Relaxed structures from a DFT study of these cases:
- 1,3-diisopropylimidazol-2-ylidene adsorbed on amorphous Si3N4 with 4.3 NH2 and 4.3 NH per nm²
- the reaction N-H* + IiPr → N* and (IiPr·H)* (IiPr = 1,3-diisopropylimidazol-2-ylidene) on amorphous Si3N4 with 4.3 NH2 and 4.3 NH per nm²

They can include metastable forms and reference structures, such as a clean host or a free molecule. Learned potentials proposed many of the starting structures, and made any amorphous part.

A slab (C9H72N94Si62), relaxed in r2SCAN+rVV10 with the first 78 atoms held:
237
Lattice="14.8504 0 0 -0.2059 15.6823 0 0 0 32.5" pbc="T T F"
H 13.02 4.703 6
H 5.492 12.544 6
H 11.577 2.737 6.169
H 2.224 5.796 6.18
H 4.048 10.578 6.169
H 9.546 13.637 6.18
H 4.895 0.087 6.398
H 6.408 2.757 6.418
H 12.217 7.928 6.398
H 13.73 10.598 6.418
H 0.223 4.558 6.589
H 7.545 12.399 6.589
H 4.157 3.87 6.727
H 11.479 11.711 6.727
H 0.017 7.137 6.786
H 7.34 14.978 6.786
Si 12.192 3.86 6.898
Si 4.664 11.701 6.898
H 9.923 7.277 7.009
H 2.395 15.118 7.009
H 13.265 0.943 7.178
H 5.736 8.784 7.178
N 12.342 7.451 7.282
N 4.814 15.292 7.282
H 1.965 1.413 7.474
N 8.97 2.868 7.483
N 0.587 4.529 7.536
Si 2.178 5.07 7.478
H 9.287 9.254 7.474
N 1.441 10.709 7.483
N 7.909 12.37 7.536
Si 9.501 12.911 7.478
N 3.631 4.099 7.553
H 8.647 6.42 7.608
H 5.314 6.986 7.606
N 10.953 11.94 7.553
H 1.118 14.262 7.608
H 12.636 14.827 7.606
Si 7.124 2.7 7.714
N 10.98 4.927 7.706
Si 14.446 10.541 7.714
N 3.452 12.768 7.706
N 5.484 6.014 7.828
N 12.807 13.855 7.828
Si 10.975 6.671 7.867
Si 13.918 7.426 7.882
Si 3.447 14.512 7.867
Si 6.389 15.267 7.882
N 8.33 5.551 8.019
N 0.802 13.392 8.019
N 13.073 3.293 8.276
N 5.545 11.134 8.276
N 2.119 1.667 8.433
Si 9.514 4.366 8.401
N 9.441 9.508 8.433
Si 1.986 12.207 8.401
N 6.909 1.189 8.522
Si 13.011 1.568 8.501
N 14.232 9.03 8.522
Si 5.483 9.41 8.501
Si 4.238 5.205 8.708
Si 11.56 13.046 8.708
Si 14.318 4.451 8.774
Si 6.811 5.541 8.783
N 2.79 6.118 8.84
Si 6.79 12.292 8.774
Si 14.133 13.382 8.783
N 10.112 13.959 8.84
Si 9.845 1.893 8.914
N 6.641 3.792 8.904
Si 2.317 9.734 8.914
N 13.964 11.633 8.904
N 11.346 1.037 8.985
N 3.818 8.878 8.985
N 14.023 6.166 9.137
N 6.495 14.007 9.137
N 10.729 7.092 9.543
N 3.201 14.934 9.543
Si 3.139 1.027 9.628
N 14.388 1.169 9.56
Si 0.963 2.194 9.615
Si 10.461 8.868 9.628
N 6.859 9.009 9.56
Si 8.285 10.035 9.616
N 9.862 3.391 9.789
Si 2.901 7.545 9.839
N 2.333 11.232 9.787
Si 10.223 15.386 9.839
N 9.027 0.709 9.891
N 1.5 8.551 9.892
N 4.623 1.684 9.998
Si 5.542 3.096 10.039
N 0.455 3.793 9.991
N 11.946 9.524 9.999
Si 12.865 10.937 10.04
N 7.771 11.632 9.996
Si 7.381 1.084 10.216
Si 14.705 8.927 10.217
N 4.678 4.535 10.344
N 6.42 6.386 10.316
N 12 12.376 10.344
N 13.743 14.226 10.316
N 2.149 1.866 10.807
Si 13.798 6.345 10.822
N 9.471 9.708 10.807
Si 6.271 14.184 10.823
Si 14.509 0.033 10.897
Si 6.985 7.873 10.897
N 6.786 2.482 11.096
Si 11.022 6.26 11.101
N 14.114 10.326 11.095
Si 3.497 14.101 11.1
N 6.356 0.111 11.254
N 12.509 5.328 11.271
N 13.681 7.954 11.256
N 4.981 13.165 11.27
Si 2.657 11.256 11.449
Si 10.185 3.418 11.452
Si 5.722 5.369 11.51
N 3.516 7.368 11.459
Si 13.042 13.211 11.512
N 10.838 15.209 11.458
Si 4.927 1.015 11.615
Si 0.708 4.343 11.613
N 0.398 5.98 11.587
N 8.426 7.31 11.617
Si 12.248 8.854 11.616
Si 8.027 12.183 11.619
N 7.716 13.817 11.591
N 0.893 15.151 11.621
N 11.71 2.665 11.839
N 9.952 5.096 11.758
N 4.182 10.502 11.831
N 2.427 12.935 11.755
N 11.074 7.672 12.142
N 3.546 15.513 12.14
N 2.309 4.329 12.237
N 9.631 12.171 12.238
N 13.685 0.745 12.263
Si 11.937 0.947 12.277
Si 2.687 2.661 12.264
N 6.16 8.587 12.265
Si 4.409 8.786 12.274
Si 10.013 10.505 12.261
Si 12.742 3.986 12.4
N 7.164 4.753 12.375
Si 8.518 5.784 12.426
Si 5.211 11.822 12.396
N 14.486 12.596 12.379
Si 0.993 13.624 12.419
N 9.084 2.655 12.518
Si 7.445 3.069 12.541
Si 3.104 5.919 12.544
H 0.52 6.466 12.468
N 1.558 10.498 12.52
Si -0.081 10.912 12.542
Si 10.425 13.765 12.542
H 7.856 14.302 12.472
N 4.336 2.334 12.588
N 14.404 3.467 12.565
N 11.662 10.177 12.585
N 6.873 11.306 12.58
Si 2.142 0.119 12.838
Si 9.464 7.959 12.841
N 4.756 5.661 12.898
N 12.076 13.503 12.9
Si 14.687 1.887 13.224
H 9.492 2.054 13.225
Si 7.166 9.723 13.223
H 1.971 9.903 13.229
N 1.613 1.701 13.313
N 8.942 9.545 13.316
H 4.801 2.609 13.447
H 12.122 10.446 13.448
H 5.09 5.184 13.722
H 12.409 13.029 13.727
N 9.453 14.314 13.837
N 11.328 0.916 13.909
N 2.162 6.451 13.868
N 8.995 6.641 13.879
N 3.797 8.762 13.904
N 1.487 14.471 13.878
N 6.745 2.497 14.029
N 12.328 4.586 13.961
N 14.068 10.349 14.033
N 4.782 12.406 13.961
H 11.423 5.023 14.063
H 3.847 12.77 14.074
H 6.817 1.501 14.204
H 2.133 7.406 14.186
H 14.149 9.359 14.233
H 9.509 15.252 14.203
H 1.547 5.817 14.349
H 11.591 0.081 14.422
H 11.717 1.702 14.421
H 4.025 7.914 14.412
H 4.213 9.53 14.424
H 8.953 13.657 14.412
H 9.556 6.263 14.629
H 2.104 14.071 14.57
H 12.533 3.975 14.74
H 5.044 11.819 14.742
N 14.008 1.861 14.804
H 7.092 2.984 14.846
N 6.52 9.654 14.83
H 14.379 10.865 14.846
H 13.771 0.95 15.171
H 6.38 8.706 15.16
H 14.103 14.544 15.374
H 14.589 2.307 15.503
H 7.118 10.123 15.501
H -0.007 4.409 16.038
H 2.73 0.054 16.402
H 13.515 13.261 16.443
C 13.833 14.306 16.406
H 1.601 4.835 16.656
H 12.997 14.929 16.733
H 2.754 2.773 16.787
C 2 0.7 16.857
C 0.551 4.704 16.929
H 1.029 13.971 16.941
C 2.01 2.04 17.045
N 0.788 0.249 17.344
H 0.172 5.675 17.253
C 0.17 14.521 17.336
N 0.793 2.349 17.633
C 0.01 1.25 17.844
C 0.396 3.692 18.059
H 14.191 3.585 18.314
H 14.482 12.991 18.757
C -0.121 14.054 18.754
H 2.243 4.186 19.077
H 13.888 14.616 19.16
C 1.177 4.104 19.3
H 0.742 14.215 19.401
H 0.832 5.074 19.662
H 1.046 3.368 20.093

A slab (C9H72N94Si62), relaxed in r2SCAN+rVV10 with the first 78 atoms held:
237
Lattice="14.8504 0 0 -0.2059 15.6823 0 0 0 32.5" pbc="T T F"
H 13.02 4.703 6
H 5.492 12.544 6
H 11.577 2.737 6.169
H 2.224 5.796 6.18
H 4.048 10.578 6.169
H 9.546 13.637 6.18
H 4.895 0.087 6.398
H 6.408 2.757 6.418
H 12.217 7.928 6.398
H 13.73 10.598 6.418
H 0.223 4.558 6.589
H 7.545 12.399 6.589
H 4.157 3.87 6.727
H 11.479 11.711 6.727
H 0.017 7.137 6.786
H 7.34 14.978 6.786
Si 12.192 3.86 6.898
Si 4.664 11.701 6.898
H 9.923 7.277 7.009
H 2.395 15.118 7.009
H 13.265 0.943 7.178
H 5.736 8.784 7.178
N 12.342 7.451 7.282
N 4.814 15.292 7.282
H 1.965 1.413 7.474
N 8.97 2.868 7.483
N 0.587 4.529 7.536
Si 2.178 5.07 7.478
H 9.287 9.254 7.474
N 1.441 10.709 7.483
N 7.909 12.37 7.536
Si 9.501 12.911 7.478
N 3.631 4.099 7.553
H 8.647 6.42 7.608
H 5.314 6.986 7.606
N 10.953 11.94 7.553
H 1.118 14.262 7.608
H 12.636 14.827 7.606
Si 7.124 2.7 7.714
N 10.98 4.927 7.706
Si 14.446 10.541 7.714
N 3.452 12.768 7.706
N 5.484 6.014 7.828
N 12.807 13.855 7.828
Si 10.975 6.671 7.867
Si 13.918 7.426 7.882
Si 3.447 14.512 7.867
Si 6.389 15.267 7.882
N 8.33 5.551 8.019
N 0.802 13.392 8.019
N 13.073 3.293 8.276
N 5.545 11.134 8.276
N 2.119 1.667 8.433
Si 9.514 4.366 8.401
N 9.441 9.508 8.433
Si 1.986 12.207 8.401
N 6.909 1.189 8.522
Si 13.011 1.568 8.501
N 14.232 9.03 8.522
Si 5.483 9.41 8.501
Si 4.238 5.205 8.708
Si 11.56 13.046 8.708
Si 14.318 4.451 8.774
Si 6.811 5.541 8.783
N 2.79 6.118 8.84
Si 6.79 12.292 8.774
Si 14.133 13.382 8.783
N 10.112 13.959 8.84
Si 9.845 1.893 8.914
N 6.641 3.792 8.904
Si 2.317 9.734 8.914
N 13.964 11.633 8.904
N 11.346 1.037 8.985
N 3.818 8.878 8.985
N 14.023 6.166 9.137
N 6.495 14.007 9.137
N 10.729 7.092 9.543
N 3.201 14.934 9.543
Si 3.139 1.026 9.627
N 14.387 1.166 9.559
Si 0.961 2.191 9.616
Si 10.465 8.868 9.629
N 6.86 9.008 9.557
Si 8.284 10.034 9.614
N 9.861 3.392 9.789
Si 2.899 7.545 9.837
N 2.334 11.232 9.785
Si 10.224 15.387 9.837
N 9.027 0.709 9.889
N 1.499 8.549 9.885
N 4.623 1.684 9.998
Si 5.543 3.096 10.039
N 0.448 3.789 9.996
N 11.946 9.528 10.006
Si 12.866 10.941 10.041
N 7.765 11.629 10
Si 7.383 1.085 10.216
Si 14.705 8.932 10.219
N 4.678 4.535 10.344
N 6.422 6.384 10.316
N 11.997 12.376 10.345
N 13.739 14.222 10.319
N 2.148 1.863 10.808
Si 13.802 6.345 10.822
N 9.469 9.705 10.806
Si 6.267 14.185 10.822
Si 14.508 0.028 10.894
Si 6.984 7.873 10.893
N 6.789 2.484 11.095
Si 11.028 6.266 11.103
N 14.103 10.326 11.101
Si 3.493 14.095 11.1
N 6.359 0.112 11.254
N 12.512 5.328 11.274
N 13.687 7.952 11.254
N 4.98 13.165 11.271
Si 2.649 11.247 11.447
Si 10.187 3.421 11.451
Si 5.723 5.369 11.511
N 3.514 7.367 11.457
Si 13.041 13.206 11.524
N 10.836 15.218 11.456
Si 4.927 1.013 11.613
Si 0.707 4.34 11.619
N 0.398 5.975 11.59
N 8.425 7.313 11.618
Si 12.269 8.87 11.625
Si 8.022 12.181 11.622
N 7.711 13.815 11.591
N 0.893 15.149 11.618
N 11.711 2.665 11.835
N 9.958 5.1 11.762
N 4.179 10.504 11.834
N 2.427 12.928 11.764
N 11.082 7.684 12.141
N 3.548 15.511 12.137
N 2.31 4.328 12.238
N 9.624 12.173 12.242
N 13.687 0.747 12.262
Si 11.936 0.946 12.272
Si 2.692 2.662 12.261
N 6.154 8.587 12.256
Si 4.402 8.786 12.272
Si 10.008 10.509 12.252
Si 12.74 3.984 12.4
N 7.168 4.756 12.378
Si 8.522 5.788 12.427
Si 5.205 11.822 12.399
N 14.488 12.592 12.377
Si 0.99 13.62 12.422
N 9.087 2.659 12.518
Si 7.449 3.072 12.54
Si 3.104 5.921 12.541
H 0.523 6.468 12.466
N 1.55 10.449 12.484
Si 10.433 13.766 12.542
H 7.856 14.316 12.46
N 4.34 2.333 12.585
N 14.403 3.464 12.581
N 11.651 10.181 12.596
Si -0.079 10.906 12.562
N 6.868 11.305 12.589
Si 2.145 0.118 12.83
Si 9.471 7.964 12.833
N 4.756 5.661 12.897
N 12.073 13.49 12.903
Si 14.695 1.879 13.219
H 9.5 2.062 13.226
Si 7.161 9.715 13.217
N 1.621 1.701 13.316
N 8.936 9.549 13.31
H 1.98 9.958 13.26
H 4.803 2.604 13.446
H 12.093 10.521 13.436
H 5.086 5.183 13.723
H 12.371 13.06 13.782
N 9.464 14.311 13.843
N 11.33 0.916 13.906
N 2.162 6.458 13.863
N 9.005 6.648 13.881
N 3.795 8.764 13.902
N 1.491 14.479 13.876
N 6.746 2.502 14.028
N 12.321 4.57 13.965
N 4.785 12.405 13.967
H 11.396 4.956 14.085
N 14.179 10.379 14.072
H 3.847 12.762 14.086
H 6.824 1.509 14.215
H 2.116 7.419 14.161
H 9.46 15.263 14.173
H 8.847 13.68 14.326
H 11.566 0.068 14.412
H 11.733 1.689 14.426
H 1.553 5.825 14.352
H 4.004 7.914 14.415
H 14.223 9.426 14.396
H 4.202 9.533 14.425
H 9.59 6.266 14.61
H 2.119 14.087 14.563
H 12.583 3.986 14.747
H 13.609 10.986 14.661
H 5.049 11.814 14.744
N 14.053 1.795 14.828
H 7.069 3.005 14.845
N 6.515 9.597 14.824
H 13.862 0.844 15.121
H 6.298 8.643 15.087
H 10.359 11.36 15.057
H 14.585 13.521 15.382
H 14.677 2.207 15.512
H 7.122 9.981 15.536
C 12.49 12.285 15.916
H 11.1 9.222 16.045
H 9.342 9.275 15.952
H 8.168 11.701 16.016
C 10.265 11.212 16.135
H 0.854 11.48 16.133
C 10.211 9.722 16.435
H 1.916 12.858 16.472
H 9.188 13.04 16.547
C 14.664 13.349 16.456
C 9.034 11.963 16.626
N 11.482 11.806 16.692
C 0.964 12.388 16.728
H 0.833 15.221 16.687
N 13.386 12.74 16.834
H 13.958 15.303 17.073
C 0.006 14.687 17.155
H 10.156 9.542 17.512
H 8.803 11.721 17.666
H 1.003 12.118 17.786
C 11.739 11.952 18.04
C 12.955 12.545 18.131
H 0.235 14.561 18.216
H 11.056 11.639 18.811
H 13.523 12.843 18.995

A slab (H56N92Si62), relaxed in r2SCAN+rVV10 with the first 78 atoms held:
210
Lattice="14.8504 0 0 -0.2059 15.6823 0 0 0 32.5" pbc="T T F"
H 13.02 4.703 6
H 5.492 12.544 6
H 11.577 2.737 6.169
H 2.224 5.796 6.18
H 4.048 10.578 6.169
H 9.546 13.637 6.18
H 4.895 0.087 6.398
H 6.408 2.757 6.418
H 12.217 7.928 6.398
H 13.73 10.598 6.418
H 0.223 4.558 6.589
H 7.545 12.399 6.589
H 4.157 3.87 6.727
H 11.479 11.711 6.727
H 0.017 7.137 6.786
H 7.34 14.978 6.786
Si 12.192 3.86 6.898
Si 4.664 11.701 6.898
H 9.923 7.277 7.009
H 2.395 15.118 7.009
H 13.265 0.943 7.178
H 5.736 8.784 7.178
N 12.342 7.451 7.282
N 4.814 15.292 7.282
H 1.965 1.413 7.474
N 8.97 2.868 7.483
N 0.587 4.529 7.536
Si 2.178 5.07 7.478
H 9.287 9.254 7.474
N 1.441 10.709 7.483
N 7.909 12.37 7.536
Si 9.501 12.911 7.478
N 3.631 4.099 7.553
H 8.647 6.42 7.608
H 5.314 6.986 7.606
N 10.953 11.94 7.553
H 1.118 14.262 7.608
H 12.636 14.827 7.606
Si 7.124 2.7 7.714
N 10.98 4.927 7.706
Si 14.446 10.541 7.714
N 3.452 12.768 7.706
N 5.484 6.014 7.828
N 12.807 13.855 7.828
Si 10.975 6.671 7.867
Si 13.918 7.426 7.882
Si 3.447 14.512 7.867
Si 6.389 15.267 7.882
N 8.33 5.551 8.019
N 0.802 13.392 8.019
N 13.073 3.293 8.276
N 5.545 11.134 8.276
N 2.119 1.667 8.433
Si 9.514 4.366 8.401
N 9.441 9.508 8.433
Si 1.986 12.207 8.401
N 6.909 1.189 8.522
Si 13.011 1.568 8.501
N 14.232 9.03 8.522
Si 5.483 9.41 8.501
Si 4.238 5.205 8.708
Si 11.56 13.046 8.708
Si 14.318 4.451 8.774
Si 6.811 5.541 8.783
N 2.79 6.118 8.84
Si 6.79 12.292 8.774
Si 14.133 13.382 8.783
N 10.112 13.959 8.84
Si 9.845 1.893 8.914
N 6.641 3.792 8.904
Si 2.317 9.734 8.914
N 13.964 11.633 8.904
N 11.346 1.037 8.985
N 3.818 8.878 8.985
N 14.023 6.166 9.137
N 6.495 14.007 9.137
N 10.729 7.092 9.543
N 3.201 14.934 9.543
Si 3.14 1.027 9.628
N 14.387 1.174 9.565
Si 0.965 2.198 9.617
Si 10.45 8.861 9.637
N 6.854 9.007 9.559
Si 8.278 10.029 9.612
N 9.862 3.389 9.785
Si 2.9 7.546 9.842
N 2.311 11.234 9.787
Si 10.225 15.385 9.842
N 9.028 0.706 9.889
N 1.496 8.562 9.906
N 4.626 1.681 9.998
Si 5.542 3.096 10.039
N 0.45 3.795 9.998
N 11.929 9.534 9.991
Si 12.845 10.936 10.009
N 7.769 11.629 9.993
Si 7.384 1.083 10.216
Si 14.688 8.917 10.219
N 4.679 4.535 10.344
N 6.422 6.39 10.316
N 12 12.379 10.341
N 13.745 14.235 10.303
N 2.152 1.869 10.808
Si 13.803 6.335 10.823
N 9.446 9.691 10.812
Si 6.287 14.181 10.826
Si 14.516 0.034 10.895
Si 6.989 7.878 10.908
N 6.784 2.477 11.097
Si 11.03 6.285 11.108
N 14.011 10.293 11.14
Si 3.51 14.101 11.103
N 13.67 7.938 11.229
N 6.364 0.107 11.256
N 12.51 5.333 11.288
N 4.999 13.165 11.289
Si 10.191 3.426 11.446
Si 2.641 11.258 11.444
Si 5.728 5.37 11.508
N 3.522 7.369 11.457
Si 13.077 13.196 11.488
N 10.838 15.2 11.466
Si 4.936 1.017 11.615
Si 0.708 4.341 11.625
N 0.395 5.974 11.6
N 8.425 7.301 11.629
Si 12.294 8.911 11.629
Si 8.026 12.171 11.616
N 7.738 13.813 11.59
N 0.904 15.151 11.608
N 9.961 5.105 11.739
N 11.717 2.66 11.823
N 4.163 10.487 11.781
N 2.445 12.935 11.76
N 11.087 7.713 12.145
N 3.556 15.513 12.144
N 2.312 4.331 12.246
N 9.631 12.139 12.235
N 13.685 0.729 12.273
Si 11.934 0.95 12.275
Si 2.695 2.665 12.264
N 6.167 8.603 12.271
Si 4.424 8.785 12.268
Si 9.978 10.46 12.284
N 14.52 12.579 12.316
Si 12.732 3.978 12.4
N 7.168 4.749 12.369
Si 8.527 5.772 12.422
Si 5.196 11.773 12.367
Si 1.005 13.623 12.411
N 9.088 2.646 12.497
Si 7.453 3.069 12.537
Si 3.113 5.926 12.547
H 0.539 6.471 12.475
N 1.553 10.528 12.546
Si 10.437 13.728 12.528
H 7.883 14.296 12.47
N 4.343 2.335 12.587
N 14.4 3.455 12.578
Si -0.097 10.889 12.564
N 6.858 11.308 12.575
N 11.628 10.15 12.691
Si 2.147 0.116 12.836
H 12.076 11.053 12.817
N 4.764 5.664 12.896
Si 9.468 7.934 12.856
N 12.081 13.36 12.864
H 1.887 9.724 13.066
Si 14.697 1.875 13.227
N 1.624 1.699 13.315
H 9.512 2.118 13.251
N 8.928 9.506 13.332
Si 7.173 9.739 13.278
H 4.809 2.607 13.445
H 5.107 5.212 13.73
N 2.148 6.495 13.835
H 12.499 13.301 13.778
N 9.508 14.295 13.844
N 11.327 0.952 13.908
N 9.026 6.603 13.884
N 3.812 8.818 13.899
N 1.468 14.476 13.87
N 6.762 2.507 14.031
N 12.191 4.496 13.957
H 11.896 5.458 14.038
N 14.171 10.178 14.002
N 4.666 12.08 13.998
H 3.744 12.493 14.073
H 2.288 7.42 14.214
H 13.201 10.04 14.233
H 9.552 15.249 14.169
H 6.895 1.528 14.253
H 3.936 9.746 14.293
H 11.669 1.776 14.395
H 11.592 0.149 14.466
H 1.695 5.842 14.453
H 4.234 8.14 14.522
H 9.081 13.641 14.479
H 9.638 6.177 14.567
H 5.314 12.619 14.559
H 2.03 14.096 14.616
H 12.752 4.219 14.749
N 14.063 1.812 14.836
H 7.041 3.056 14.835
H -0.08 10.175 14.812
N 6.725 9.765 14.925
H 13.88 0.872 15.163
H 5.812 10.087 15.202
H 14.681 2.252 15.507
H 7.064 9.021 15.515

A slab (H56N92Si62), relaxed in r2SCAN+rVV10 with the first 78 atoms held:
210
Lattice="14.8504 0 0 -0.2059 15.6823 0 0 0 32.5" pbc="T T F"
H 13.02 4.703 6
H 5.492 12.544 6
H 11.577 2.737 6.169
H 2.224 5.796 6.18
H 4.048 10.578 6.169
H 9.546 13.637 6.18
H 4.895 0.087 6.398
H 6.408 2.757 6.418
H 12.217 7.928 6.398
H 13.73 10.598 6.418
H 0.223 4.558 6.589
H 7.545 12.399 6.589
H 4.157 3.87 6.727
H 11.479 11.711 6.727
H 0.017 7.137 6.786
H 7.34 14.978 6.786
Si 12.192 3.86 6.898
Si 4.664 11.701 6.898
H 9.923 7.277 7.009
H 2.395 15.118 7.009
H 13.265 0.943 7.178
H 5.736 8.784 7.178
N 12.342 7.451 7.282
N 4.814 15.292 7.282
H 1.965 1.413 7.474
N 8.97 2.868 7.483
N 0.587 4.529 7.536
Si 2.178 5.07 7.478
H 9.287 9.254 7.474
N 1.441 10.709 7.483
N 7.909 12.37 7.536
Si 9.501 12.911 7.478
N 3.631 4.099 7.553
H 8.647 6.42 7.608
H 5.314 6.986 7.606
N 10.953 11.94 7.553
H 1.118 14.262 7.608
H 12.636 14.827 7.606
Si 7.124 2.7 7.714
N 10.98 4.927 7.706
Si 14.446 10.541 7.714
N 3.452 12.768 7.706
N 5.484 6.014 7.828
N 12.807 13.855 7.828
Si 10.975 6.671 7.867
Si 13.918 7.426 7.882
Si 3.447 14.512 7.867
Si 6.389 15.267 7.882
N 8.33 5.551 8.019
N 0.802 13.392 8.019
N 13.073 3.293 8.276
N 5.545 11.134 8.276
N 2.119 1.667 8.433
Si 9.514 4.366 8.401
N 9.441 9.508 8.433
Si 1.986 12.207 8.401
N 6.909 1.189 8.522
Si 13.011 1.568 8.501
N 14.232 9.03 8.522
Si 5.483 9.41 8.501
Si 4.238 5.205 8.708
Si 11.56 13.046 8.708
Si 14.318 4.451 8.774
Si 6.811 5.541 8.783
N 2.79 6.118 8.84
Si 6.79 12.292 8.774
Si 14.133 13.382 8.783
N 10.112 13.959 8.84
Si 9.845 1.893 8.914
N 6.641 3.792 8.904
Si 2.317 9.734 8.914
N 13.964 11.633 8.904
N 11.346 1.037 8.985
N 3.818 8.878 8.985
N 14.023 6.166 9.137
N 6.495 14.007 9.137
N 10.729 7.092 9.543
N 3.201 14.934 9.543
Si 3.139 1.027 9.628
N 14.388 1.168 9.56
Si 0.962 2.194 9.616
Si 10.461 8.867 9.628
N 6.86 9.009 9.559
Si 8.284 10.035 9.615
N 9.862 3.391 9.788
Si 2.902 7.545 9.838
N 2.334 11.232 9.788
Si 10.224 15.386 9.838
N 9.028 0.709 9.891
N 1.5 8.55 9.891
N 4.623 1.684 9.999
Si 5.543 3.096 10.04
N 0.449 3.791 9.996
N 11.945 9.525 9.998
Si 12.865 10.937 10.039
N 7.771 11.632 9.996
Si 7.382 1.084 10.216
Si 14.704 8.925 10.216
N 4.678 4.535 10.344
N 6.421 6.385 10.316
N 12 12.375 10.343
N 13.742 14.227 10.316
N 2.148 1.867 10.807
Si 13.798 6.344 10.823
N 9.47 9.707 10.807
Si 6.269 14.185 10.823
Si 14.513 0.032 10.897
Si 6.986 7.873 10.896
N 6.79 2.483 11.094
Si 11.022 6.259 11.101
N 14.111 10.324 11.094
Si 3.493 14.1 11.101
N 6.357 0.112 11.254
N 12.507 5.325 11.269
N 13.679 7.953 11.254
N 4.979 13.166 11.269
Si 10.185 3.417 11.45
Si 5.721 5.369 11.511
N 3.518 7.37 11.458
Si 2.656 11.258 11.451
Si 13.043 13.21 11.511
N 10.84 15.211 11.458
Si 4.926 1.013 11.615
Si 0.705 4.342 11.619
N 0.393 5.976 11.591
N 8.427 7.309 11.617
Si 12.248 8.855 11.614
Si 8.027 12.183 11.618
N 7.715 13.817 11.591
N 0.898 15.15 11.617
N 11.711 2.663 11.834
N 9.953 5.095 11.76
N 4.182 10.504 11.835
N 2.424 12.936 11.76
N 11.075 7.672 12.141
N 3.546 15.513 12.141
N 2.308 4.331 12.239
N 9.63 12.172 12.238
N 13.69 0.747 12.265
Si 11.939 0.947 12.274
Si 2.691 2.664 12.261
N 6.163 8.588 12.264
Si 4.412 8.788 12.274
Si 10.013 10.505 12.26
Si 12.738 3.984 12.398
N 7.164 4.753 12.377
Si 8.518 5.783 12.426
Si 5.21 11.825 12.398
N 14.486 12.594 12.377
Si 0.99 13.625 12.426
N 9.085 2.652 12.516
Si 7.447 3.068 12.541
Si 3.104 5.924 12.541
H 0.53 6.463 12.47
N 1.556 10.494 12.518
Si -0.083 10.909 12.541
Si 10.425 13.765 12.541
H 7.851 14.304 12.47
N 4.34 2.337 12.583
N 14.401 3.465 12.579
N 11.662 10.179 12.582
N 6.873 11.306 12.579
Si 2.143 0.118 12.84
Si 9.465 7.959 12.84
N 4.755 5.663 12.899
N 12.076 13.503 12.899
Si 14.695 1.882 13.223
H 9.498 2.063 13.231
Si 7.167 9.724 13.222
H 1.967 9.9 13.229
N 1.62 1.703 13.316
N 8.943 9.544 13.315
H 12.119 10.442 13.448
H 4.798 2.596 13.45
H 5.084 5.176 13.72
H 12.405 13.014 13.719
N 2.139 6.476 13.839
N 9.461 14.314 13.841
N 11.334 0.92 13.907
N 8.996 6.641 13.879
N 3.812 8.76 13.908
N 1.468 14.483 13.88
N 6.747 2.499 14.029
N 12.315 4.579 13.957
N 14.064 10.34 14.028
N 4.789 12.419 13.959
H 11.4 4.99 14.069
H 3.873 12.828 14.072
H 6.841 1.509 14.226
H 2.177 7.42 14.19
H 14.132 9.347 14.217
H 9.491 15.258 14.191
H 11.584 0.077 14.413
H 11.743 1.694 14.422
H 1.609 5.828 14.397
H 4.066 7.918 14.414
H 4.218 9.537 14.421
H 8.925 13.665 14.393
H 9.559 6.265 14.628
H 2.032 14.106 14.627
H 12.562 4 14.748
H 5.036 11.839 14.748
N 14.05 1.816 14.83
H 7.052 3.015 14.845
N 6.523 9.658 14.83
H 14.383 10.842 14.847
H 13.916 0.868 15.163
H 6.39 8.711 15.165
H 14.647 2.29 15.498
H 7.121 10.134 15.496
